Relaxed structures from a DFT study of these cases:
- a 2-atom Sn cluster on bare α-Al2O3(0001)
- a single Sn adatom on bare α-Al2O3(0001)
- a 3-atom Sn cluster on bare α-Al2O3(0001)
- a 4-atom Sn cluster on bare α-Al2O3(0001)
- a 5-atom Sn cluster on bare α-Al2O3(0001)
- a 6-atom Sn cluster on bare α-Al2O3(0001)

They can include metastable forms and reference structures, such as a clean host or a free molecule. Learned potentials proposed many of the starting structures, and made any amorphous part.

A slab (Al56O84Sn4), relaxed in rev-vdW-DF2 with the first 35 atoms held:
144
Lattice="12.5758 0 0 -6.2879 10.891 0 0 0 25.3" pbc="T T F"
Al 0.001 0 2
Al 8.085 1.556 2
Al 3.594 3.112 2
Al -0.897 4.668 2
Al 7.187 6.224 2
Al 2.696 7.78 2
Al -1.796 9.336 2
O 11.002 0.59 2.137
O 1.299 1.069 2.137
O 3.871 1.453 2.137
O 6.511 2.146 2.137
O 9.383 2.625 2.137
O -0.621 3.009 2.137
O 2.019 3.702 2.137
O 4.892 4.181 2.137
O 7.464 4.565 2.137
O -2.472 5.258 2.137
O 0.401 5.737 2.137
O 2.972 6.121 2.137
O 5.612 6.814 2.137
O -4.091 7.293 2.137
O -1.519 7.677 2.137
O 1.121 8.369 2.137
O 3.994 8.848 2.137
O 6.565 9.233 2.137
O -3.37 9.925 2.137
O -0.498 10.404 2.137
O 2.074 10.789 2.137
Al 5.39 1.038 3.002
Al 0.899 2.593 3.002
Al 8.984 4.149 3.002
Al 4.492 5.705 3.002
Al 0.001 7.261 3.002
Al -4.49 8.817 3.002
Al 3.594 10.373 3.002
Al 2.695 0.52 3.306
Al 10.783 2.069 3.303
Al 6.282 3.631 3.304
Al 1.802 5.187 3.304
Al -2.689 6.748 3.3
Al 5.389 8.301 3.304
Al 0.897 9.851 3.305
O 4.271 0.057 4.303
O 6.786 0.551 4.299
O 9.586 0.956 4.322
O -0.219 1.623 4.298
O 2.303 2.113 4.298
O 5.106 2.483 4.295
O 7.871 3.171 4.31
O 10.383 3.677 4.296
O 0.62 4.048 4.293
O 3.388 4.731 4.295
O 5.916 5.219 4.315
O 8.689 5.603 4.305
O -1.122 6.275 4.31
O 1.397 6.781 4.297
O 4.215 7.157 4.298
O 6.97 7.852 4.294
O -3.092 8.336 4.297
O -0.287 8.709 4.302
O 2.48 9.407 4.296
O 4.995 9.905 4.298
O -4.777 10.268 4.298
Al 0.003 0.007 5.203
Al 8.051 1.541 5.22
Al 3.6 3.111 5.199
Al -0.871 4.655 5.191
Al 7.18 6.257 5.207
Al 2.699 7.781 5.188
Al -1.799 9.329 5.203
Al 8.987 4.153 5.52
Al 5.376 1.026 5.627
Al 0.909 2.584 5.642
Al 4.496 5.694 5.647
Al 0.007 7.266 5.644
Al -4.493 8.832 5.615
Al 3.596 10.383 5.625
O 8.372 0.121 6.528
O 11.176 0.495 6.521
O 1.117 0.952 6.496
O 3.869 1.65 6.52
O 6.675 2.016 6.516
O -0.61 3.233 6.496
O 2.2 3.602 6.495
O 4.72 4.059 6.505
O -2.337 5.139 6.539
O 0.206 5.637 6.533
O 2.958 6.333 6.484
O 5.823 6.687 6.501
O 8.297 7.202 6.51
O -1.53 7.875 6.498
O 1.313 8.257 6.508
O 3.82 8.758 6.499
O 6.574 9.433 6.521
O -3.203 9.803 6.535
O -0.682 10.292 6.516
O 9.207 2.627 6.595
O 7.551 4.724 6.605
Al 2.685 0.53 7.53
Al 1.817 5.184 7.487
Al -2.697 6.772 7.468
Al 5.39 8.29 7.511
Al 0.891 9.817 7.534
Al 10.827 2.079 7.567
Al 6.239 3.608 7.579
Al 0.007 0.017 7.806
Al 3.564 3.113 7.803
Al -0.866 4.665 7.792
Al 7.161 6.223 7.849
Al 2.702 7.767 7.776
Al -1.776 9.315 7.812
Al 8.057 1.524 7.854
Al 8.944 4.091 8.158
O -2.034 3.601 8.647
O 3.207 4.665 8.625
O 8.753 5.772 8.643
O 4.232 7.34 8.613
O -0.264 8.863 8.649
O 6.946 0.409 8.711
O 9.612 1.136 8.688
O -0.368 1.541 8.681
O 2.447 2.011 8.676
O 5.072 2.682 8.713
O 7.655 3.066 8.67
O 0.628 4.237 8.709
O 6.03 5.122 8.701
O -1.272 6.212 8.731
O 1.588 6.663 8.738
O 6.792 7.747 8.708
O -2.912 8.201 8.703
O 2.306 9.284 8.686
O 5.183 9.779 8.682
O -4.769 10.492 8.7
O -2.208 10.834 8.697
Al -4.489 8.832 8.829
Al 5.372 1.022 8.889
Al 3.604 10.364 8.862
Al 0.911 2.563 9.212
Al 4.482 5.719 9.158
Al 0.037 7.305 9.329
Sn -2.365 5.895 10.752
Sn 2.477 6.182 11.04
Sn 0.182 4.261 11.234
Sn 0.071 7.119 12.162

A slab (Al56O84Sn4), relaxed in PBEsol with the first 35 atoms held:
144
Lattice="12.5758 0 0 -6.2879 10.891 0 0 0 25.3" pbc="T T F"
Al 0.001 0 2
Al 8.085 1.556 2
Al 3.594 3.112 2
Al -0.897 4.668 2
Al 7.187 6.224 2
Al 2.696 7.78 2
Al -1.796 9.336 2
O 11.002 0.59 2.137
O 1.299 1.069 2.137
O 3.871 1.453 2.137
O 6.511 2.146 2.137
O 9.383 2.625 2.137
O -0.621 3.009 2.137
O 2.019 3.702 2.137
O 4.892 4.181 2.137
O 7.464 4.565 2.137
O -2.472 5.258 2.137
O 0.401 5.737 2.137
O 2.972 6.121 2.137
O 5.612 6.814 2.137
O -4.091 7.293 2.137
O -1.519 7.677 2.137
O 1.121 8.369 2.137
O 3.994 8.848 2.137
O 6.565 9.233 2.137
O -3.37 9.925 2.137
O -0.498 10.404 2.137
O 2.074 10.789 2.137
Al 5.39 1.038 3.002
Al 0.899 2.593 3.002
Al 8.984 4.149 3.002
Al 4.492 5.705 3.002
Al 0.001 7.261 3.002
Al -4.49 8.817 3.002
Al 3.594 10.373 3.002
Al 2.697 0.525 3.295
Al 10.779 2.077 3.297
Al 6.288 3.628 3.298
Al 1.797 5.189 3.298
Al -2.691 6.734 3.289
Al 5.383 8.3 3.296
Al 0.904 9.853 3.297
O 4.259 0.051 4.314
O 6.784 0.556 4.298
O 9.601 0.926 4.288
O -0.217 1.623 4.287
O 2.301 2.112 4.292
O 5.096 2.483 4.297
O 7.861 3.178 4.295
O 10.379 3.673 4.28
O 0.615 4.042 4.28
O 3.376 4.731 4.295
O 5.883 5.219 4.287
O 8.686 5.616 4.296
O -1.114 6.296 4.278
O 1.407 6.784 4.289
O 4.209 7.158 4.293
O 6.974 7.835 4.291
O -3.09 8.35 4.288
O -0.273 8.717 4.282
O 2.492 9.402 4.285
O 5.018 9.89 4.31
O -4.781 10.268 4.298
Al 0.002 0.033 5.208
Al 8.089 1.55 5.194
Al 3.586 3.113 5.199
Al -0.896 4.672 5.169
Al 7.16 6.2 5.189
Al 2.697 7.786 5.196
Al -1.759 9.321 5.185
Al -4.492 8.811 5.493
Al 5.384 1.043 5.613
Al 0.895 2.608 5.611
Al 8.978 4.138 5.624
Al 4.477 5.702 5.607
Al 0.023 7.255 5.627
Al 3.595 10.369 5.609
O -2.299 5.163 6.444
O 8.372 0.096 6.507
O 11.19 0.467 6.508
O 1.105 0.984 6.494
O 3.87 1.653 6.519
O 6.677 2.04 6.509
O 9.194 2.505 6.464
O -0.624 3.22 6.482
O 2.192 3.596 6.502
O 4.71 4.09 6.511
O 7.478 4.808 6.506
O 0.215 5.619 6.457
O 2.977 6.33 6.505
O 5.782 6.694 6.493
O 8.318 7.253 6.536
O -1.522 7.913 6.451
O 1.312 8.276 6.475
O 3.82 8.755 6.509
O -0.708 10.304 6.507
O 6.654 9.387 6.564
O -3.291 9.748 6.605
Al -2.637 6.724 7.39
Al 10.76 2.108 7.497
Al 6.307 3.636 7.53
Al 1.764 5.211 7.51
Al 5.367 8.279 7.547
Al 0.897 9.834 7.524
Al 2.675 0.555 7.564
Al -0.012 0.045 7.838
Al 8.09 1.581 7.789
Al 3.586 3.131 7.792
Al -0.916 4.685 7.757
Al 7.173 6.205 7.796
Al 2.66 7.776 7.796
Al -1.759 9.318 7.819
Al -4.526 8.874 8.081
O 7.711 3.115 8.647
O -2.059 3.59 8.589
O -1.295 6.249 8.551
O 1.529 6.682 8.639
O 6.824 7.755 8.616
O -2.966 8.191 8.641
O -4.771 10.492 8.643
O 6.971 0.447 8.654
O 9.607 1.162 8.662
O -0.423 1.565 8.678
O 2.466 2.032 8.688
O 5.11 2.714 8.67
O 0.592 4.285 8.664
O 3.162 4.643 8.669
O 6.065 5.118 8.687
O 8.724 5.794 8.71
O 4.196 7.369 8.675
O -0.269 8.877 8.669
O 2.282 9.3 8.674
O 5.164 9.785 8.657
O -2.196 10.85 8.666
Al 5.391 1.045 8.771
Al 4.474 5.703 8.785
Al 3.582 10.381 8.761
Al 0.884 2.629 8.851
Al 9.002 4.103 9.239
Al -0.008 7.243 9.199
Sn -3.41 7.024 10.531
Sn -0.556 6.181 11.7
Sn 9.959 4.207 11.836
Sn -0.467 4.168 13.586

A slab (Al56O84Sn4), relaxed in rev-vdW-DF2 with the first 35 atoms held:
144
Lattice="12.5758 0 0 -6.2879 10.891 0 0 0 25.3" pbc="T T F"
Al 0.001 0 2
Al 8.085 1.556 2
Al 3.594 3.112 2
Al -0.897 4.668 2
Al 7.187 6.224 2
Al 2.696 7.78 2
Al -1.796 9.336 2
O 11.002 0.59 2.137
O 1.299 1.069 2.137
O 3.871 1.453 2.137
O 6.511 2.146 2.137
O 9.383 2.625 2.137
O -0.621 3.009 2.137
O 2.019 3.702 2.137
O 4.892 4.181 2.137
O 7.464 4.565 2.137
O -2.472 5.258 2.137
O 0.401 5.737 2.137
O 2.972 6.121 2.137
O 5.612 6.814 2.137
O -4.091 7.293 2.137
O -1.519 7.677 2.137
O 1.121 8.369 2.137
O 3.994 8.848 2.137
O 6.565 9.233 2.137
O -3.37 9.925 2.137
O -0.498 10.404 2.137
O 2.074 10.789 2.137
Al 5.39 1.038 3.002
Al 0.899 2.593 3.002
Al 8.984 4.149 3.002
Al 4.492 5.705 3.002
Al 0.001 7.261 3.002
Al -4.49 8.817 3.002
Al 3.594 10.373 3.002
Al 2.697 0.526 3.304
Al 10.779 2.077 3.305
Al 6.288 3.627 3.306
Al 1.797 5.188 3.306
Al -2.691 6.734 3.297
Al 5.383 8.3 3.304
Al 0.905 9.853 3.304
O 4.256 0.05 4.325
O 6.783 0.555 4.306
O 9.599 0.927 4.298
O -0.217 1.623 4.295
O 2.301 2.112 4.301
O 5.096 2.483 4.306
O 7.861 3.177 4.304
O 10.379 3.673 4.288
O 0.615 4.044 4.289
O 3.377 4.73 4.303
O 5.886 5.218 4.298
O 8.684 5.617 4.305
O -1.116 6.294 4.287
O 1.408 6.785 4.298
O 4.21 7.159 4.3
O 6.974 7.835 4.302
O -3.088 8.35 4.301
O -0.274 8.717 4.29
O 2.491 9.4 4.296
O 5.019 9.89 4.321
O -4.78 10.269 4.31
Al 0.002 0.035 5.221
Al 8.086 1.548 5.205
Al 3.586 3.113 5.211
Al -0.896 4.671 5.181
Al 7.16 6.201 5.202
Al 2.7 7.785 5.207
Al -1.757 9.321 5.197
Al -4.492 8.812 5.512
Al 5.381 1.043 5.633
Al 0.896 2.61 5.629
Al 8.977 4.136 5.637
Al 4.478 5.701 5.627
Al 0.024 7.256 5.639
Al 3.595 10.369 5.63
O 8.364 0.096 6.522
O 11.192 0.472 6.526
O 1.105 0.985 6.513
O 3.863 1.654 6.537
O 6.677 2.041 6.523
O 9.194 2.505 6.485
O -0.627 3.222 6.496
O 2.194 3.603 6.519
O 4.712 4.085 6.529
O 7.478 4.804 6.529
O -2.302 5.163 6.462
O 0.215 5.622 6.477
O 2.974 6.33 6.519
O 5.786 6.695 6.51
O -1.521 7.911 6.471
O 1.31 8.278 6.495
O 3.822 8.75 6.524
O -0.71 10.301 6.524
O 8.321 7.248 6.557
O 6.651 9.388 6.589
O -3.293 9.752 6.634
Al -2.634 6.723 7.408
Al 10.76 2.109 7.513
Al 6.302 3.632 7.546
Al 1.767 5.21 7.526
Al 0.896 9.836 7.541
Al 2.673 0.563 7.583
Al 5.365 8.279 7.562
Al 8.085 1.577 7.808
Al 3.585 3.133 7.814
Al -0.915 4.683 7.778
Al 7.173 6.202 7.819
Al 2.663 7.776 7.815
Al -1.758 9.322 7.842
Al -0.017 0.052 7.859
Al -4.526 8.88 8.123
O -2.063 3.592 8.611
O -1.293 6.248 8.58
O 6.824 7.755 8.643
O 6.965 0.449 8.685
O 9.603 1.157 8.691
O -0.421 1.573 8.707
O 2.458 2.041 8.718
O 5.107 2.707 8.7
O 7.706 3.11 8.67
O 0.593 4.28 8.688
O 3.169 4.646 8.699
O 6.059 5.119 8.718
O 1.531 6.683 8.659
O 4.196 7.366 8.704
O -2.966 8.194 8.674
O -0.269 8.877 8.696
O 2.288 9.303 8.701
O 5.157 9.791 8.686
O -4.776 10.499 8.674
O -2.193 10.854 8.701
O 8.72 5.789 8.752
Al 5.39 1.045 8.879
Al 4.474 5.705 8.891
Al 3.581 10.382 8.872
Al 0.881 2.632 8.956
Al -0.004 7.242 9.227
Al 8.996 4.094 9.268
Sn -3.394 7.024 10.59
Sn -0.481 6.123 11.738
Sn 10.027 4.088 11.848
Sn -0.264 3.947 13.472

A slab (Al56O84Sn5), relaxed in r2SCAN+rVV10 with the first 35 atoms held:
145
Lattice="12.5758 0 0 -6.2879 10.891 0 0 0 25.3" pbc="T T F"
Al 0.001 0 2
Al 8.085 1.556 2
Al 3.594 3.112 2
Al -0.897 4.668 2
Al 7.187 6.224 2
Al 2.696 7.78 2
Al -1.796 9.336 2
O 11.002 0.59 2.137
O 1.299 1.069 2.137
O 3.871 1.453 2.137
O 6.511 2.146 2.137
O 9.383 2.625 2.137
O -0.621 3.009 2.137
O 2.019 3.702 2.137
O 4.892 4.181 2.137
O 7.464 4.565 2.137
O -2.472 5.258 2.137
O 0.401 5.737 2.137
O 2.972 6.121 2.137
O 5.612 6.814 2.137
O -4.091 7.293 2.137
O -1.519 7.677 2.137
O 1.121 8.369 2.137
O 3.994 8.848 2.137
O 6.565 9.233 2.137
O -3.37 9.925 2.137
O -0.498 10.404 2.137
O 2.074 10.789 2.137
Al 5.39 1.038 3.002
Al 0.899 2.593 3.002
Al 8.984 4.149 3.002
Al 4.492 5.705 3.002
Al 0.001 7.261 3.002
Al -4.49 8.817 3.002
Al 3.594 10.373 3.002
Al 2.695 0.521 3.283
Al 10.782 2.068 3.282
Al 6.282 3.627 3.284
Al 1.801 5.186 3.285
Al -2.688 6.748 3.274
Al 5.388 8.304 3.283
Al 0.9 9.853 3.28
O 4.269 0.065 4.269
O 6.783 0.559 4.269
O 9.586 0.957 4.297
O -0.215 1.627 4.273
O 2.3 2.12 4.281
O 5.104 2.489 4.29
O 7.873 3.174 4.287
O 10.388 3.682 4.283
O 0.623 4.045 4.282
O 3.393 4.722 4.292
O 5.915 5.217 4.308
O 8.686 5.598 4.285
O -1.116 6.269 4.289
O 1.407 6.771 4.28
O 4.218 7.144 4.282
O 6.964 7.851 4.274
O -3.098 8.338 4.269
O -0.286 8.704 4.266
O 2.488 9.404 4.271
O 4.99 9.906 4.272
O -4.781 10.272 4.285
Al -1.797 9.338 5.137
Al 12.566 0.013 5.175
Al 8.052 1.54 5.183
Al 3.592 3.101 5.196
Al -0.864 4.653 5.188
Al 7.179 6.261 5.172
Al 2.711 7.78 5.164
Al 8.987 4.148 5.485
Al 5.377 1.038 5.615
Al 0.91 2.59 5.593
Al 4.498 5.682 5.605
Al 0.019 7.251 5.602
Al -4.51 8.848 5.603
Al 3.601 10.376 5.613
O 8.281 7.19 6.432
O -1.532 7.874 6.42
O 1.33 8.256 6.413
O -0.691 10.292 6.434
O 8.351 0.128 6.453
O 11.187 0.5 6.461
O 1.116 0.976 6.47
O 3.861 1.645 6.478
O 6.696 2.006 6.481
O 9.208 2.638 6.549
O -0.597 3.227 6.479
O 2.195 3.584 6.503
O 4.727 4.061 6.511
O -2.331 5.143 6.503
O 0.188 5.635 6.503
O 2.991 6.31 6.488
O 5.812 6.678 6.496
O 3.822 8.736 6.462
O 6.545 9.445 6.463
O -3.177 9.803 6.474
O 7.58 4.719 6.594
Al -2.713 6.783 7.297
Al 0.888 9.822 7.367
Al 2.698 0.497 7.471
Al 10.803 2.071 7.511
Al 1.802 5.197 7.515
Al 5.391 8.325 7.503
Al 6.26 3.55 7.569
Al 2.696 7.773 7.734
Al -1.771 9.319 7.701
Al 6.27 10.884 7.748
Al 8.046 1.499 7.803
Al 3.611 3.067 7.791
Al -0.862 4.687 7.803
Al 7.175 6.251 7.79
Al 8.949 4.076 8.087
O -0.245 8.869 8.476
O 2.311 9.335 8.543
O 9.613 1.108 8.565
O -0.389 1.523 8.636
O 2.482 1.966 8.648
O 7.681 3.042 8.625
O -2.037 3.603 8.587
O 3.207 4.613 8.645
O 6.073 5.111 8.647
O 8.777 5.785 8.565
O 1.559 6.697 8.611
O 4.222 7.362 8.625
O 6.837 7.778 8.65
O -2.954 8.163 8.584
O 5.145 9.799 8.644
O -4.771 10.461 8.558
O 6.928 0.372 8.685
O 5.108 2.584 8.651
O 0.637 4.247 8.664
O -1.246 6.258 8.725
O -2.171 10.781 8.692
Al 0.916 2.582 8.781
Al 4.492 5.699 8.792
Al -4.498 8.878 9.116
Al 3.598 10.392 9.08
Al 5.373 0.996 9.309
Al 0.102 7.371 9.258
Sn -2.653 6.528 10.365
Sn 1.387 10.216 10.724
Sn -2.669 9.831 11.016
Sn -0.333 8.197 12.018
Sn 5.476 0.612 12.233

A slab (Al56O84Sn5), relaxed in r2SCAN+rVV10 with the first 35 atoms held:
145
Lattice="12.5758 0 0 -6.2879 10.891 0 0 0 25.3" pbc="T T F"
Al 0.001 0 2
Al 8.085 1.556 2
Al 3.594 3.112 2
Al -0.897 4.668 2
Al 7.187 6.224 2
Al 2.696 7.78 2
Al -1.796 9.336 2
O 11.002 0.59 2.137
O 1.299 1.069 2.137
O 3.871 1.453 2.137
O 6.511 2.146 2.137
O 9.383 2.625 2.137
O -0.621 3.009 2.137
O 2.019 3.702 2.137
O 4.892 4.181 2.137
O 7.464 4.565 2.137
O -2.472 5.258 2.137
O 0.401 5.737 2.137
O 2.972 6.121 2.137
O 5.612 6.814 2.137
O -4.091 7.293 2.137
O -1.519 7.677 2.137
O 1.121 8.369 2.137
O 3.994 8.848 2.137
O 6.565 9.233 2.137
O -3.37 9.925 2.137
O -0.498 10.404 2.137
O 2.074 10.789 2.137
Al 5.39 1.038 3.002
Al 0.899 2.593 3.002
Al 8.984 4.149 3.002
Al 4.492 5.705 3.002
Al 0.001 7.261 3.002
Al -4.49 8.817 3.002
Al 3.594 10.373 3.002
Al 2.698 0.513 3.285
Al 10.774 2.071 3.284
Al 6.292 3.63 3.287
Al 1.803 5.192 3.276
Al -2.697 6.747 3.285
Al 5.39 8.298 3.286
Al 0.898 9.855 3.282
O 4.27 0.068 4.279
O 6.786 0.563 4.273
O 9.6 0.939 4.272
O -0.207 1.62 4.287
O 2.302 2.128 4.28
O 5.112 2.492 4.279
O 7.885 3.175 4.283
O 10.407 3.666 4.306
O 0.601 4.042 4.282
O 3.373 4.711 4.294
O 5.895 5.221 4.293
O 8.704 5.599 4.291
O -1.123 6.294 4.279
O 1.397 6.774 4.266
O 4.208 7.144 4.266
O 6.975 7.846 4.286
O -3.097 8.347 4.28
O -0.296 8.71 4.272
O 2.48 9.397 4.262
O 4.994 9.892 4.278
O -4.789 10.29 4.304
Al 2.698 7.778 5.134
Al 8.087 1.551 5.169
Al 3.625 3.096 5.181
Al -0.904 4.701 5.176
Al 7.193 6.226 5.186
Al -1.804 9.341 5.171
Al 6.258 10.883 5.204
Al 0.903 2.596 5.479
Al 5.399 1.035 5.613
Al 8.986 4.137 5.605
Al 4.508 5.7 5.609
Al -0.019 7.274 5.6
Al -4.495 8.823 5.6
Al 3.596 10.365 5.614
O 8.355 0.113 6.422
O 0.198 5.617 6.434
O 2.971 6.317 6.431
O 1.296 8.256 6.42
O 3.801 8.714 6.435
O -0.682 10.28 6.448
O 11.188 0.471 6.461
O 3.876 1.674 6.461
O 6.698 2.043 6.47
O 9.219 2.522 6.501
O 2.136 3.581 6.525
O 4.676 4.072 6.513
O 7.476 4.764 6.491
O -2.274 5.128 6.495
O 5.794 6.707 6.474
O 8.306 7.204 6.496
O -1.52 7.895 6.483
O 6.57 9.458 6.494
O -3.203 9.823 6.483
O 1.123 1.083 6.554
O -0.499 3.168 6.603
Al 1.78 5.245 7.337
Al 0.918 9.848 7.363
Al 2.718 0.513 7.522
Al 6.289 3.603 7.506
Al -2.666 6.756 7.514
Al 5.35 8.3 7.476
Al 10.74 2.002 7.568
Al 2.66 7.786 7.693
Al 8.094 1.525 7.751
Al 3.632 3.078 7.787
Al -0.911 4.702 7.797
Al 7.175 6.217 7.761
Al -1.781 9.335 7.752
Al 6.208 10.843 7.841
Al 0.86 2.521 8.044
O 6.926 0.417 8.546
O 1.529 6.642 8.526
O 2.271 9.31 8.539
O 9.574 1.05 8.635
O -0.412 1.512 8.626
O 2.438 2.035 8.595
O 7.689 3.05 8.641
O -2.019 3.564 8.646
O 0.679 4.221 8.619
O 6.056 5.1 8.621
O 8.712 5.803 8.628
O -1.236 6.231 8.639
O 4.155 7.316 8.595
O 6.757 7.74 8.637
O -2.909 8.24 8.642
O 5.06 9.75 8.626
O -4.786 10.456 8.621
O -2.171 10.868 8.604
O 5.122 2.649 8.675
O 3.208 4.649 8.703
O -0.244 8.906 8.65
Al 8.973 4.139 8.793
Al -4.501 8.8 8.776
Al 5.391 1.008 9.099
Al 4.556 5.712 9.134
Al 0.042 7.253 9.235
Al 3.521 10.317 9.243
Sn 1.825 4.589 10.452
Sn 0.389 9.946 10.676
Sn 3.635 7.314 11.108
Sn 0.803 7.349 12.054
Sn 3.039 9.83 12.137

A slab (Al56O84Sn5), relaxed in r2SCAN+rVV10 with the first 35 atoms held:
145
Lattice="12.5758 0 0 -6.2879 10.891 0 0 0 25.3" pbc="T T F"
Al 0.001 0 2
Al 8.085 1.556 2
Al 3.594 3.112 2
Al -0.897 4.668 2
Al 7.187 6.224 2
Al 2.696 7.78 2
Al -1.796 9.336 2
O 11.002 0.59 2.137
O 1.299 1.069 2.137
O 3.871 1.453 2.137
O 6.511 2.146 2.137
O 9.383 2.625 2.137
O -0.621 3.009 2.137
O 2.019 3.702 2.137
O 4.892 4.181 2.137
O 7.464 4.565 2.137
O -2.472 5.258 2.137
O 0.401 5.737 2.137
O 2.972 6.121 2.137
O 5.612 6.814 2.137
O -4.091 7.293 2.137
O -1.519 7.677 2.137
O 1.121 8.369 2.137
O 3.994 8.848 2.137
O 6.565 9.233 2.137
O -3.37 9.925 2.137
O -0.498 10.404 2.137
O 2.074 10.789 2.137
Al 5.39 1.038 3.002
Al 0.899 2.593 3.002
Al 8.984 4.149 3.002
Al 4.492 5.705 3.002
Al 0.001 7.261 3.002
Al -4.49 8.817 3.002
Al 3.594 10.373 3.002
Al 2.697 0.528 3.283
Al 10.779 2.077 3.283
Al 6.287 3.627 3.286
Al 1.797 5.187 3.285
Al -2.69 6.734 3.273
Al 5.383 8.3 3.281
Al 0.904 9.853 3.284
O 4.26 0.049 4.307
O 6.783 0.557 4.29
O 9.597 0.926 4.281
O -0.217 1.624 4.272
O 2.302 2.113 4.28
O 5.094 2.481 4.291
O 7.863 3.176 4.29
O 10.374 3.677 4.265
O 0.614 4.043 4.267
O 3.382 4.732 4.282
O 5.887 5.221 4.279
O 8.684 5.615 4.286
O -1.117 6.294 4.266
O 1.408 6.789 4.278
O 4.21 7.158 4.284
O 6.977 7.832 4.28
O -3.088 8.352 4.278
O -0.276 8.716 4.274
O 2.494 9.4 4.278
O 5.02 9.891 4.299
O -4.784 10.262 4.284
Al -0.896 4.668 5.145
Al 0.004 0.041 5.187
Al 8.088 1.547 5.186
Al 3.583 3.115 5.19
Al 7.161 6.199 5.174
Al 2.7 7.784 5.186
Al -1.758 9.322 5.175
Al -4.489 8.81 5.465
Al 5.379 1.045 5.603
Al 0.895 2.61 5.615
Al 8.977 4.135 5.607
Al 4.478 5.7 5.595
Al 0.024 7.258 5.608
Al 3.597 10.366 5.595
O -0.648 3.231 6.437
O -2.307 5.156 6.435
O 0.211 5.626 6.426
O -1.523 7.912 6.436
O 8.374 0.099 6.491
O 11.194 0.461 6.479
O 1.105 0.97 6.455
O 3.865 1.654 6.509
O 6.681 2.039 6.491
O 9.201 2.513 6.462
O 2.208 3.601 6.463
O 4.712 4.09 6.496
O 7.48 4.808 6.491
O 2.977 6.332 6.485
O 5.787 6.694 6.478
O 8.319 7.252 6.515
O 1.311 8.274 6.461
O 3.821 8.751 6.491
O -0.713 10.302 6.493
O 6.667 9.371 6.554
O -3.299 9.745 6.59
Al -2.633 6.723 7.362
Al 10.781 2.108 7.467
Al 6.3 3.632 7.507
Al 1.769 5.198 7.475
Al 5.366 8.278 7.526
Al 0.896 9.83 7.505
Al 2.659 0.577 7.556
Al -0.902 4.683 7.703
Al -0.007 0.059 7.804
Al 8.094 1.579 7.768
Al 3.566 3.128 7.778
Al 7.175 6.199 7.766
Al 2.659 7.77 7.776
Al -1.762 9.323 7.801
Al -4.534 8.89 7.999
O -1.296 6.236 8.518
O 6.962 0.452 8.625
O 9.616 1.157 8.63
O -0.395 1.587 8.594
O 5.104 2.705 8.64
O 7.724 3.119 8.613
O -2.027 3.606 8.624
O 0.605 4.244 8.557
O 3.172 4.65 8.639
O 1.522 6.678 8.608
O 4.2 7.357 8.644
O 6.848 7.754 8.589
O -2.988 8.2 8.602
O -0.273 8.857 8.638
O 2.295 9.304 8.641
O 5.162 9.795 8.618
O -4.777 10.487 8.608
O -2.193 10.857 8.64
O 2.427 2.052 8.665
O 6.063 5.122 8.657
O 8.728 5.798 8.692
Al 5.388 1.046 8.784
Al 4.478 5.7 8.797
Al 3.587 10.383 8.767
Al 0.869 2.635 9.094
Al 8.996 4.109 9.223
Al -0.017 7.219 9.163
Sn -3.561 7.134 10.46
Sn -0.807 3.628 11.145
Sn -0.77 6.46 11.772
Sn 9.223 4.372 12.025
Sn -1.781 5.487 14.154
